Relaxed surfaces of SnBe3Cd16S20 (I-4)

Miller indices refer to the conventional cell with roughly a = 12.8 Å, c = 11.5 Å. A slab's termination, or an adsorbate's site, needn't be the most stable one. Unless it was free, the lattice is the bulk crystal's, which may come from another functional.

A (130) slab (9 Be, 48 Cd, 60 S and 3 Sn atoms), relaxed in r2SCAN with the first 40 atoms held:
120
Lattice="11.5412 0 0 -5.7706 20.2369 0 0 0 25.0225" pbc="T T F"
S 1.605 18.157 11.237
S -4.088 18.295 11.296
Cd 0.015 20.128 11.325
S 1.37 14.051 11.417
Cd 5.755 16.401 11.428
Be 0 4.047 11.537
Sn 5.771 4.047 11.537
S 1.201 5.846 11.508
S 7.368 6.25 11.461
Cd -0.013 8.115 11.535
Cd 0.013 16.188 11.516
Cd 5.757 20.216 11.539
S 7.368 1.845 11.612
S 1.201 2.248 11.565
Cd -0.015 11.93 11.646
Cd 5.784 12.144 11.557
Cd 5.786 8.204 11.749
S 7.141 14.281 11.656
S 1.682 10.037 11.778
S 7.375 10.174 11.836
S 10.34 4.076 13.336
S 4.401 0.119 13.445
S 4.173 16.114 13.382
Cd 8.801 6.113 13.535
S -1.605 8.394 13.504
S 4.088 11.901 13.479
Cd -2.709 18.208 13.455
Cd 2.741 18.188 13.519
Cd 2.741 2.049 13.602
Cd 2.709 6.177 13.555
S 4.088 8.336 13.642
Be -2.885 10.118 13.56
Be 2.885 10.118 13.56
S -1.605 11.843 13.616
Cd -2.741 14.124 13.586
Cd 2.709 14.06 13.566
Cd 8.832 2.029 13.666
S 4.173 4.123 13.739
S 4.401 20.118 13.676
S -1.201 16.161 13.785
Sn -0.297 12.179 7.081
S 1.31 1.853 7.233
S 1.479 6.096 7.176
S 7.359 6.18 7.272
S 1.329 14.146 7.303
S 7.366 2.022 7.36
S 1.532 10.402 7.417
S 7.056 13.848 7.5
S 7.053 10.455 7.572
Cd 0.436 8.231 7.732
S -3.978 18.039 7.687
S 1.777 18.2 7.681
Cd 6.125 4.111 7.771
Cd 0.357 4.021 7.882
Cd 6.128 8.197 7.989
Cd 6.113 16.066 8.007
Cd 0.296 16.264 8.03
Cd -5.475 19.976 7.963
Cd 0.38 20.212 7.98
Be 6.108 12.163 8.107
S 4.122 3.945 9.222
Cd 8.805 6.074 9.342
Cd 2.838 14.156 9.317
Cd 2.649 1.883 9.386
Cd 2.717 6.048 9.398
S -1.408 8.236 9.419
S 4.502 12.215 9.371
S -1.68 19.985 9.424
Cd 8.765 1.955 9.463
Cd 2.906 10.226 9.524
S -1.342 12.22 9.51
Cd -2.975 14.17 9.516
S 4.102 16.395 9.47
Be -2.889 18.166 9.466
Be 2.873 18.168 9.458
S 4.268 8.065 9.648
Cd 8.587 10.264 9.564
S -1.671 16.396 9.586
S 4.155 19.904 9.557
S 10.266 4.016 9.799
S 7.317 10.142 15.273
S 1.594 10.168 15.286
S 7.174 6.016 15.516
Cd 5.634 12.11 15.544
S 1.217 18.001 15.53
S -4.408 18.096 15.452
Cd 5.777 0.011 15.632
Cd -0.003 3.912 15.646
Cd 5.755 8.13 15.63
Cd -0.085 8.252 15.596
Cd 0.027 12.161 15.644
S 7.135 14.219 15.557
S 1.234 14.423 15.59
Be 0.016 16.215 15.587
S 7.369 1.998 15.736
S 1.273 6.099 15.652
S 1.556 1.904 15.841
Cd 5.721 3.943 15.811
Sn 5.408 16.163 15.771
Cd 5.679 20.174 15.91
Cd -2.43 18.294 17.028
Be 8.935 1.942 17.06
Be 3.201 1.984 17.063
Cd -2.558 10.096 17.119
Cd -2.402 14.214 17.115
Cd 3.216 5.93 17.22
Cd 9.054 5.909 17.188
Cd 3.284 10.099 17.151
S -1.085 16.272 17.37
S 4.192 0.292 17.594
S 9.938 3.632 17.582
Cd 2.905 14.392 17.563
Cd 2.792 18.186 17.57
S 9.726 0.19 17.692
S 4.11 3.676 17.73
S 4.294 12.281 17.665
S -1.379 8.031 17.769
S 4.435 8.011 17.785
S -1.323 12.118 17.79
S 3.379 16.307 18.925

A (100) slab (6 Be, 32 Cd, 40 S and 2 Sn atoms), relaxed in r2SCAN with the first 52 atoms held:
80
Lattice="11.5412 0 0 0 12.799 0 0 0 31.0961" pbc="T T F"
S 4.173 8.465 11.58
S 7.453 1.665 11.707
S 10.34 8.097 11.752
S 1.605 1.654 11.856
Be 2.885 0 12.348
Be 8.656 0 12.348
Be 0 6.399 12.348
Sn 5.771 6.399 12.348
S 1.605 11.145 12.84
S 10.34 4.702 12.944
S 7.453 11.134 12.99
S 4.173 4.334 13.116
Cd 5.755 2.389 13.462
Cd 0.013 2.541 13.637
Cd 2.741 8.991 13.591
Cd 8.832 9.058 13.589
S 4.166 0.492 14.002
S 9.859 0.641 14.014
S 1.201 6.995 14.046
S 7.368 7.168 14.414
Cd 0.015 11.686 14.737
Cd 8.801 5.157 14.939
Cd 5.757 11.511 14.889
Cd 2.709 5.158 15.007
S 7.141 3.277 15.401
S 4.401 9.452 15.471
S 10.171 9.746 15.625
S 1.37 3.123 15.695
Cd 8.48 1.241 16.089
Cd 3.03 1.242 16.157
Cd 11.528 7.688 16.207
Cd 5.786 7.513 16.359
S 1.597 12.031 16.682
S 4.088 5.758 17.083
S 9.936 5.907 17.094
S 6.972 12.203 17.05
Cd 5.784 3.859 17.459
Cd 3.061 10.141 17.507
Cd 8.511 10.208 17.505
Cd 11.526 4.01 17.634
S 9.944 2.065 17.98
S 1.682 8.065 18.106
S 4.569 1.698 18.152
S 7.375 8.053 18.256
Sn 0 0 18.748
Be 5.771 0 18.748
Be 2.885 6.399 18.748
Be 8.656 6.399 18.748
S 7.375 4.746 19.24
S 4.569 11.101 19.344
S 1.682 4.734 19.389
S 9.944 10.734 19.516
S 0.945 0.701 7.895
Cd 2.625 2.229 8.42
S 1.043 9.585 8.831
Cd 2.26 11.625 9.008
S 4.384 3.557 9.194
Cd 11.429 0.815 10.242
Cd 2.08 7.846 10.17
Cd 5.547 1.657 10.271
S 1.016 5.725 10.606
S 9.624 12.091 10.642
S 4.071 12.359 10.569
Cd 11.315 10.239 11.056
Cd 2.639 3.985 11.174
Cd 5.504 10.586 11.611
Cd 11.274 8.613 19.485
Cd 8.41 2.415 19.922
Cd 5.544 8.96 20.04
S 6.786 0.674 20.49
S 9.841 6.839 20.527
S 3.854 7.107 20.454
Cd 11.317 4.742 20.825
Cd 5.658 5.584 20.854
Cd 7.85 11.353 20.926
S 10.155 2.843 21.902
Cd 8.031 7.573 22.088
S 6.814 9.614 22.266
Cd 8.396 4.171 22.676
S 6.716 5.698 23.201

A (111) slab (9 Be, 48 Cd, 60 S and 3 Sn atoms), relaxed in r2SCAN with the first 43 atoms held:
120
Lattice="17.234 0 0 7.7288 15.4038 0 0 0 24.9425" pbc="T T F"
S 12.66 14.095 10.493
S 17.472 6.315 10.631
Cd 19.229 15.051 10.751
S 8.992 0.045 10.986
Cd 6.533 7.272 10.987
S 4.125 8.049 11.064
Cd 15.206 0.884 11.181
Cd 10.342 8.789 11.151
Cd 1.852 2.321 11.372
S 16.621 3.023 11.402
S 11.808 10.821 11.526
S 7.902 9.343 11.625
Cd 14.169 9.864 11.607
S 12.818 1.627 11.666
Be 5.641 3.481 11.87
Sn 18.122 11.183 11.87
S 3.575 4.112 11.998
S 15.519 11.93 12.134
Cd 22.147 12.488 12.151
Cd 9.4 4.68 12.312
S 6.888 5.166 12.405
S 19.762 13.273 12.461
Cd 13.292 6.066 12.575
S 10.855 6.757 12.591
Cd 8.688 13.589 12.571
S 23.555 14.477 12.84
Cd 12.457 15.136 12.811
S 2.276 0.326 12.869
Cd 16.994 7.246 12.971
S 6.097 1.857 13.225
Cd 8.516 0.978 13.292
S 14.62 8.106 13.413
Cd 21.09 8.757 13.491
S 18.586 9.115 13.578
Be 12.326 2.288 13.651
Be 7.573 9.99 13.651
S 10.24 2.784 13.794
Cd 16.022 3.509 13.828
S 5.531 10.647 13.823
Cd 11.401 11.312 13.992
S 13.549 4.008 14.054
S 8.855 11.632 14.192
Cd 2.883 4.964 14.312
S 7.876 10.191 7.216
S 12.463 2.444 7.403
Cd 10.196 10.16 7.655
Cd 14.789 2.263 7.796
Sn 9.399 5.8 7.825
S 3.186 5.471 7.944
S 16.381 4.154 8.024
S 18.928 9.731 7.976
S 11.878 11.888 8.041
S 15.951 12.9 7.953
Cd 18.76 3.698 8.084
Cd 14.211 11.189 8.167
Cd 18.267 12.118 8.414
Cd 5.489 4.912 8.539
S 19.864 14.04 8.519
S 7.145 6.696 8.558
S 10.857 7.809 8.746
S 23.152 15.23 8.793
S 2.107 1.368 8.869
Be 21.774 13.653 8.924
Cd 13.186 7.13 9.171
Cd 17.312 8.352 9.211
S 14.86 9.005 9.203
Cd 8.331 14.743 9.151
Cd 4.426 0.863 9.522
Cd 20.861 9.916 9.481
Cd 7.613 10.831 9.541
Cd 12.349 3.235 9.7
S 22.418 11.87 9.69
S 5.996 2.787 9.816
S 9.909 4.159 9.84
Cd 8.446 2.198 9.958
Be 16.143 4.636 10.048
Be 11.426 12.341 10.035
S 9.317 12.78 10.212
Cd 15.166 13.587 10.235
S 14.07 5.154 10.311
Cd 20.013 5.981 10.423
S 17.617 5.393 14.5
S 12.727 13.381 14.53
Cd 15.072 12.5 14.725
Cd 6.641 6.054 14.78
S 8.094 8.264 14.834
Cd 19.082 13.916 14.83
S 12.895 0.676 14.977
Cd 10.685 7.593 15.126
S 16.568 14.619 15.1
S 4.194 6.957 15.209
Cd 23.157 15.171 15.341
Sn 1.865 0.87 15.53
Be 14.212 8.894 15.49
S 12.206 9.489 15.517
S 16.774 1.849 15.554
Cd 5.581 2.413 15.843
S 3.136 2.987 15.859
S 15.515 10.47 16.002
Cd 13.148 5.524 16.075
Cd 17.988 10.189 16.085
Cd 9.32 3.77 16.203
Cd 21.876 11.549 16.244
S 6.949 4.407 16.53
Cd 17.011 6.882 16.456
S 19.476 12.164 16.478
Cd 6.63 8.793 16.614
Cd 8.66 12.814 16.59
Be 8.119 0.327 16.709
Cd 11.317 1.144 16.667
S 10.807 5.682 16.763
S 14.636 7.295 16.834
Be 20.682 8.088 16.803
S 23.478 13.328 16.933
Cd 12.201 14.097 16.98
S 6.218 0.442 17.282
S 18.812 8.196 17.461
S 9.318 1.62 17.754
S 21.929 9.381 17.772
S 10.49 12.909 18.111

A (101) slab (6 Be, 32 Cd, 40 S and 2 Sn atoms), relaxed in r2SCAN with the first 40 atoms held:
80
Lattice="10.7334 0 0 -3.1024 10.2753 0 0 0 31.2683" pbc="T T F"
S 5.51 8.048 11.578
Cd 3.772 9.914 11.605
S -1.13 6.75 11.923
Cd 7.94 8.659 12.013
S 6.194 4.114 12.431
S 2.219 5.71 12.388
Be 0.838 7.349 12.544
S -0.596 3.015 12.987
Cd 4.665 6.111 12.976
Cd 8.482 4.899 13.269
S 2.993 1.668 13.66
Cd 1.621 3.792 13.93
S 6.759 0.379 14.015
Cd 5.336 2.462 14.194
S 7.837 9.166 14.49
S 0.834 7.965 14.603
Sn 9.307 1.059 14.687
Cd -0.614 9.975 15.202
Cd 3.142 8.614 15.422
S 4.669 6.578 15.507
S 8.529 5.44 15.761
Cd 7.006 7.428 16.13
S 1.919 4.472 16.366
Cd 0.099 6.293 16.379
S 5.198 3.312 16.608
Be 3.941 5.045 16.83
S 9.393 1.952 17.257
Cd 7.588 3.723 17.384
S 2.398 0.334 17.681
S 3.259 9.632 17.749
Cd 1.065 2.521 17.792
Cd 4.752 1.277 18.12
S 7.294 8.411 18.48
Cd 8.651 -0.001 18.673
S -0.123 7.32 18.728
S 3.977 5.817 18.838
Be -1.426 9.03 18.973
Cd 2.355 7.768 19.204
S 7.634 4.362 19.835
Cd 6.246 6.498 19.845
S 2.437 10.177 6.993
S 6.562 8.909 7.81
Cd 7.732 0.033 8.147
S -1.005 7.965 8.123
Cd 4.775 1.743 8.202
S 3.165 6.566 8.306
Cd 1.418 8.305 8.604
Be -2.43 9.197 8.772
S 0.13 3.96 8.946
S 6.875 4.871 9.089
Cd 5.489 6.958 9.118
Cd -1.512 5.815 9.353
Cd 2.232 4.899 9.857
S 4.099 2.942 10.123
S 7.47 1.655 10.191
S 0.837 0.234 10.373
Be 6.215 3.475 10.404
Cd 9.959 2.273 10.453
Cd 3.168 0.783 11.235
S 1.458 8.953 11.238
Cd -0.706 5.262 20.142
S 0.92 3.346 20.17
S 5.013 2.238 20.533
Cd 3.237 4.161 20.611
S 8.425 1.137 20.958
S -1.443 9.793 20.99
Be 7.023 2.766 21.165
Cd 4.032 0.159 21.363
Cd 0.198 1.537 21.813
S 2.341 8.404 21.783
Cd 4.642 9.366 22.076
S 6.203 7.414 22.348
Cd -2.067 7.78 22.275
S -0.548 5.908 22.752
S 3.05 4.763 23.096
Cd 5.471 5.138 23.137
S 6.943 3.218 23.207
Cd 9.346 3.566 23.677
Sn 1.709 6.757 23.792
S 0.198 1.873 24.213
